Relaxed point defects in SrPbO3 (Pnma)

Each is one defect in a periodic cell, named by the atoms that it adds and removes. Nearby atoms may have rearranged, and its site needn't be the most stable one. Unless it was free, the lattice is the bulk crystal's, which may come from another functional.

Sr in place of one Pb atom (O48Pb15Sr17, charge -1, atomic moments summing to 0.9 μB), loosely relaxed in r2SCAN:
80
Lattice="0 0 11.7526 -6.0128 -8.3557 5.8763 6.0128 -8.3557 5.8763" pbc="T T T"
Sr -0.305 -2.081 3.015
O 1.215 -3.747 4.118
O -1.759 -3.744 4.679
O -0.224 -6.259 5.325
Sr -2.706 -6.258 5.94
Pb 0.004 -4.174 5.879
Pb 0 -0.002 5.876
Sr 3.323 -6.285 5.959
O 0.212 -2.095 6.468
O 1.785 -7.951 7.044
O 1.788 -4.62 7.047
O -4.092 -7.892 7.161
O -1.239 -4.623 7.613
O -1.136 -7.987 7.69
O 4.694 -7.866 7.773
O -2.786 -10.458 8.228
O 3.226 -10.444 8.246
Sr 0.296 -6.242 8.727
Pb -2.968 -8.35 8.839
Pb -3.007 -4.18 8.814
Pb 3.006 -4.179 8.814
Sr -0.297 -10.445 8.856
Pb 2.986 -8.342 8.851
Sr -0.332 -2.089 8.902
O -3.192 -6.25 9.428
O 2.721 -6.248 9.435
O 1.268 -12.034 10.007
O -4.784 -8.794 10.006
O 1.219 -8.795 10.003
O 1.223 -3.757 9.977
O -1.786 -12.006 10.539
O -1.778 -8.792 10.58
O 4.204 -8.777 10.628
O -1.771 -3.757 10.561
O -0.27 -14.455 11.11
O -0.228 -6.285 11.16
Pb -0.016 -12.493 11.737
Sr 2.708 -10.473 11.661
Sr -3.333 -10.436 11.67
Pb 0 -8.357 11.752
Sr 3.333 -6.281 11.834
Sr -2.708 -6.241 11.84
Pb 0.016 -4.225 11.765
Sr -0.001 -0.003 11.752
O 0.228 -10.432 12.342
O 0.269 -2.262 12.393
O 1.77 -12.962 12.943
O -4.203 -7.938 12.873
O 1.778 -7.925 12.923
O 1.786 -4.712 12.967
O -1.222 -12.955 13.528
O -1.218 -7.922 13.501
O 4.783 -7.922 13.496
O -1.267 -4.683 13.496
O -2.722 -10.467 14.069
O 3.191 -10.467 14.073
Sr 0.331 -14.627 14.6
Sr 0.297 -6.272 14.647
Pb -2.986 -8.373 14.651
Pb 2.968 -8.367 14.665
Pb -3.006 -4.18 14.69
Pb 3.006 -4.181 14.69
Sr -0.296 -10.473 14.773
O -3.224 -6.27 15.256
O 2.786 -6.26 15.277
O -4.697 -8.843 15.726
O 1.134 -8.729 15.813
O 1.238 -12.093 15.891
O 4.093 -8.831 16.339
O -1.788 -12.093 16.457
O -1.787 -8.762 16.461
O -0.212 -14.622 17.034
Sr -3.325 -10.428 17.546
Pb -0.005 -12.544 17.625
Sr 2.707 -10.461 17.562
Pb 0 -8.358 17.628
O 0.224 -10.457 18.179
O 1.761 -12.969 18.821
O -1.215 -12.97 19.387
Sr 0.305 -14.637 20.488

Pb in place of one O atom (O47Pb17Sr16, charge +4), loosely relaxed in r2SCAN:
80
Lattice="0 0 11.7526 -6.0128 -8.3557 5.8763 6.0128 -8.3557 5.8763" pbc="T T T"
Sr -0.329 -2.151 3.018
O 1.259 -3.72 4.123
O -1.796 -3.788 4.777
O -0.233 -6.266 5.395
Pb 0.01 -8.354 5.895
Sr -2.769 -6.268 5.881
Pb 0.01 -4.179 5.894
Sr 3.355 -6.266 5.951
O 0.227 -2.12 6.446
O 1.82 -7.953 7.039
O 1.818 -4.579 7.042
O -4.282 -7.843 7.15
O 4.775 -7.954 7.576
O -1.337 -7.797 7.815
O -1.337 -4.736 7.814
O -2.628 -10.64 7.998
O 3.21 -10.444 8.312
Sr 0.729 -6.267 8.542
Pb -3.177 -8.799 8.669
Pb 3.069 -8.371 8.802
Pb 3.004 -12.492 8.891
Sr -0.206 -10.491 8.87
Sr -0.208 -2.046 8.871
O 3.037 -6.267 9.325
Pb -2.082 -6.266 9.48
O -4.835 -8.784 9.959
O 1.211 -8.678 9.955
O 1.212 -3.856 9.958
O 1.276 -12.08 10.083
O -1.74 -12.033 10.486
O 4.287 -8.763 10.538
O -1.935 -8.627 10.534
O -1.932 -3.906 10.53
O -0.423 -6.267 10.931
O -0.171 -14.624 11.198
Sr 2.673 -10.328 11.533
Pb -0.018 -12.516 11.743
Sr -3.287 -10.46 11.743
Pb -0.038 -8.365 11.728
Pb -0.038 -4.169 11.729
Pb 5.999 -8.365 11.783
Sr 3.346 -6.267 11.813
O 0.22 -10.434 12.321
O 0.219 -2.1 12.322
Sr -2.832 -6.268 12.37
O 1.706 -7.852 12.903
O 1.707 -4.68 12.904
O 1.73 -13.049 13.027
O -4.311 -8.053 13.053
O -1.239 -12.94 13.45
O -1.248 -7.941 13.504
O 4.739 -7.835 13.468
O -1.246 -4.595 13.504
O 3.383 -10.249 13.872
O -2.802 -10.446 14.187
Pb 2.835 -12.089 14.544
Sr 0.169 -14.624 14.611
Pb -2.943 -12.518 14.679
Pb 2.993 -8.282 14.675
Sr 0.276 -6.267 14.662
Pb 2.993 -4.252 14.675
Sr -0.33 -10.38 14.769
Pb -3.01 -8.399 14.768
O -3.188 -6.268 15.111
O 2.741 -6.267 15.33
O 1.178 -12.098 15.836
O 1.255 -8.808 15.872
O -4.737 -8.813 15.958
O -1.725 -12.125 16.414
O 4.273 -8.86 16.361
O -1.797 -8.743 16.532
O -0.023 -14.622 17.081
Sr -3.34 -10.562 17.41
Sr 2.726 -10.429 17.62
Pb 5.994 -8.375 17.619
Pb -0.013 -12.523 17.658
O 0.228 -10.414 18.2
O 1.704 -12.836 18.929
O -1.274 -13.052 19.343
Sr 0.253 -14.621 20.518

Pb in place of one O atom (O47Pb17Sr16, charge +6), loosely relaxed in r2SCAN:
80
Lattice="0 0 11.7526 -6.0128 -8.3557 5.8763 6.0128 -8.3557 5.8763" pbc="T T T"
Sr -0.363 -2.143 2.987
O 1.233 -3.736 4.046
O -1.809 -3.834 4.798
O -0.198 -6.27 5.474
Pb 0.046 -4.154 5.797
Sr -2.799 -6.27 5.879
Sr 3.38 -6.267 5.935
O 0.196 -2.13 6.39
O 1.855 -8.054 6.966
O 1.852 -4.486 6.971
O -4.347 -7.79 7.176
O 4.741 -8.007 7.582
O -1.432 -7.704 7.92
O -1.425 -4.824 7.92
O -2.611 -10.56 8.086
O 3.172 -10.473 8.323
Sr 0.837 -6.275 8.266
Pb -3.269 -8.733 8.688
Sr -0.13 -10.624 8.8
Pb 3.039 -8.408 8.826
Sr -0.13 -1.914 8.801
Pb 3.007 -12.517 8.892
O 3.041 -6.269 9.249
Pb -1.645 -6.264 9.548
O 1.128 -8.739 9.921
O 1.13 -3.791 9.929
O -4.91 -8.836 9.969
O 1.313 -12.123 10.144
O -1.741 -11.965 10.485
O 4.218 -8.744 10.573
O -2.228 -8.041 10.591
O -2.223 -4.485 10.592
O 0.002 -6.267 10.883
O -0.211 -14.625 11.21
Sr 2.687 -10.366 11.585
Pb -0.048 -12.514 11.744
Sr -3.308 -10.432 11.761
Pb 5.966 -8.361 11.767
Pb 0.047 -8.333 11.77
Sr 3.326 -6.268 11.781
Pb 0.046 -4.2 11.772
O 0.18 -10.411 12.297
O 0.183 -2.123 12.305
Sr -3.004 -6.269 12.374
O 1.777 -7.874 12.921
O 1.779 -4.658 12.92
O 1.67 -13.097 13.048
O -4.382 -8.128 13.107
O -1.274 -12.881 13.455
O -1.252 -7.922 13.453
O 4.755 -7.879 13.485
O -1.252 -4.617 13.453
O 3.401 -10.329 13.957
O -2.843 -10.421 14.198
Sr 0.05 -14.619 14.603
Pb 2.745 -12.155 14.562
Pb -2.978 -12.485 14.703
Sr -0.365 -10.399 14.732
Pb 3.017 -8.299 14.687
Sr 0.295 -6.267 14.659
Pb 3.016 -4.237 14.687
Pb -3.006 -8.378 14.769
O -3.199 -6.269 15.095
O 2.77 -6.269 15.33
O 1.098 -12.072 15.836
O 1.234 -8.812 15.794
O -4.699 -8.771 16.023
O -1.794 -12.15 16.447
O 4.273 -8.931 16.362
O -1.809 -8.703 16.551
O 0.037 -14.625 17.088
Sr -3.323 -10.528 17.465
Pb 0.049 -8.387 17.543
Pb -0.047 -12.533 17.642
Sr 2.706 -10.464 17.638
Pb 5.965 -8.38 17.623
O 0.197 -10.409 18.141
O 1.634 -12.764 18.981
O -1.257 -13.013 19.36
Sr 0.232 -14.625 20.537

Pb in place of one O atom (O47Pb17Sr16, charge +5, atomic moments summing to 0.8 μB), loosely relaxed in r2SCAN:
80
Lattice="0 0 11.7526 -6.0128 -8.3557 5.8763 6.0128 -8.3557 5.8763" pbc="T T T"
Sr -0.347 -2.154 3.011
O 1.233 -3.75 4.091
O -1.817 -3.807 4.795
O -0.24 -6.271 5.425
Sr -2.798 -6.268 5.871
Sr 3.351 -6.266 5.948
Pb 0.014 -4.175 5.857
O 0.21 -2.126 6.412
O 1.822 -7.994 7.013
O 1.818 -4.548 7.02
O -4.33 -7.809 7.167
O 4.75 -7.971 7.574
O -1.378 -7.771 7.855
O -1.372 -4.761 7.852
O -2.629 -10.606 8.036
O 3.193 -10.461 8.309
Sr 0.769 -6.277 8.457
Pb -3.226 -8.77 8.664
Sr -0.173 -10.557 8.829
Pb 3.054 -8.393 8.81
Sr -0.167 -1.978 8.827
Pb 3.004 -12.505 8.892
O 3.037 -6.269 9.297
Pb -1.898 -6.263 9.517
O 1.172 -8.711 9.938
O 1.174 -3.817 9.948
O -4.857 -8.828 9.974
O 1.281 -12.108 10.104
O -1.749 -11.977 10.477
O 4.255 -8.755 10.551
O -2.065 -8.34 10.588
O -2.061 -4.185 10.584
O -0.235 -6.266 10.913
O -0.205 -14.625 11.198
Sr 2.666 -10.336 11.55
Pb -0.047 -12.513 11.735
Sr -3.309 -10.437 11.747
Pb -0.007 -8.339 11.746
Pb -0.007 -4.192 11.749
Pb 5.982 -8.362 11.773
Sr 3.339 -6.269 11.801
O 0.182 -10.417 12.297
O 0.19 -2.115 12.314
Sr -2.901 -6.274 12.393
O 1.739 -7.867 12.909
O 1.74 -4.669 12.91
O 1.69 -13.067 13.03
O -4.35 -8.083 13.083
O -1.264 -12.91 13.446
O -1.248 -7.938 13.495
O 4.745 -7.858 13.474
O -1.248 -4.607 13.492
O 3.388 -10.282 13.904
O -2.828 -10.433 14.187
Pb 2.789 -12.115 14.537
Sr 0.101 -14.616 14.6
Pb -2.964 -12.502 14.688
Sr -0.351 -10.388 14.748
Pb 3 -8.29 14.681
Sr 0.283 -6.269 14.668
Pb 2.997 -4.248 14.68
Pb -3.01 -8.39 14.772
O -3.189 -6.269 15.104
O 2.762 -6.27 15.33
O 1.148 -12.08 15.836
O 1.234 -8.799 15.838
O -4.727 -8.788 15.99
O -1.755 -12.141 16.424
O 4.268 -8.922 16.354
O -1.816 -8.732 16.551
O 0.024 -14.626 17.078
Sr -3.341 -10.561 17.431
Pb -0.029 -12.532 17.647
Sr 2.704 -10.458 17.624
Pb 0.018 -8.366 17.603
Pb 5.967 -8.38 17.618
O 0.213 -10.414 18.168
O 1.669 -12.812 18.952
O -1.268 -13.03 19.349
Sr 0.246 -14.622 20.521

Pb in place of one Sr atom (O48Pb17Sr15, charge +2), loosely relaxed in r2SCAN:
80
Lattice="0 0 11.7526 -6.0128 -8.3557 5.8763 6.0128 -8.3557 5.8763" pbc="T T T"
Sr -0.283 -2.151 3.013
O 1.237 -3.812 4.121
O -1.813 -3.81 4.728
O -0.163 -6.266 5.357
Pb -0.001 -8.357 5.892
Sr -2.679 -6.265 5.906
Sr 3.232 -6.266 5.861
Pb -0.002 -4.175 5.893
O 0.206 -2.107 6.447
O 1.821 -7.941 7.072
O 1.821 -4.59 7.071
O -4.393 -7.716 7.242
O -1.289 -7.884 7.637
O -1.294 -4.657 7.631
O 4.922 -7.765 7.772
O -2.763 -10.449 8.204
O 3.251 -10.411 8.242
Sr 0.299 -6.266 8.736
Pb -3.001 -8.385 8.848
Pb 3.012 -8.328 8.843
Pb 3.01 -4.205 8.843
Sr -0.273 -10.458 8.882
Sr -0.27 -2.062 8.88
O -3.502 -6.268 9.437
O 2.729 -6.266 9.433
O 1.259 -12.111 10.025
O -4.735 -8.918 10.022
O 1.219 -8.798 10.005
O 1.216 -3.732 10.005
O -1.78 -12.13 10.567
O -1.794 -8.774 10.593
O 4.246 -8.805 10.554
O -1.797 -3.761 10.589
O -0.261 -14.622 11.163
O -0.253 -6.267 11.17
Sr 2.72 -10.407 11.649
Pb -0.006 -16.694 11.741
Pb -0.003 -12.551 11.735
Sr -3.311 -10.472 11.688
Pb -5.999 -8.37 11.691
Pb -0.003 -8.359 11.747
Pb -0.006 -4.174 11.745
Sr 3.299 -6.269 11.838
Sr -2.703 -6.267 11.87
O 0.221 -10.497 12.332
O 0.221 -2.036 12.334
O 1.778 -7.953 12.913
O -4.274 -7.912 12.926
O 1.778 -4.578 12.91
O 1.625 -13.164 13.108
O 4.795 -7.881 13.416
O -1.214 -7.959 13.518
O -1.215 -4.577 13.514
O -1.093 -13.118 13.641
O -2.765 -10.478 14.123
O 3.249 -10.441 14.087
Pb 0.38 -14.61 14.467
Sr 0.299 -6.265 14.64
Pb 3.01 -12.506 14.721
Pb -3.004 -8.363 14.68
Pb 3.015 -8.358 14.656
Sr -0.284 -10.386 14.764
O -3.215 -6.266 15.214
O 2.817 -6.267 15.184
O 1.264 -11.993 15.886
O -4.755 -8.77 15.905
O 1.239 -8.73 15.876
O -1.767 -12.083 16.428
O 4.231 -8.756 16.448
O -1.817 -8.72 16.486
O -0.169 -14.625 16.636
Sr -3.297 -10.484 17.519
Pb 0.011 -12.519 17.567
Sr 2.701 -10.417 17.559
O 0.209 -10.427 18.2
O 1.742 -12.971 18.797
O -1.221 -13.02 19.286
Sr 0.298 -14.625 20.49
Pb -2.996 -12.532 20.53
Pb 3.008 -12.524 20.555
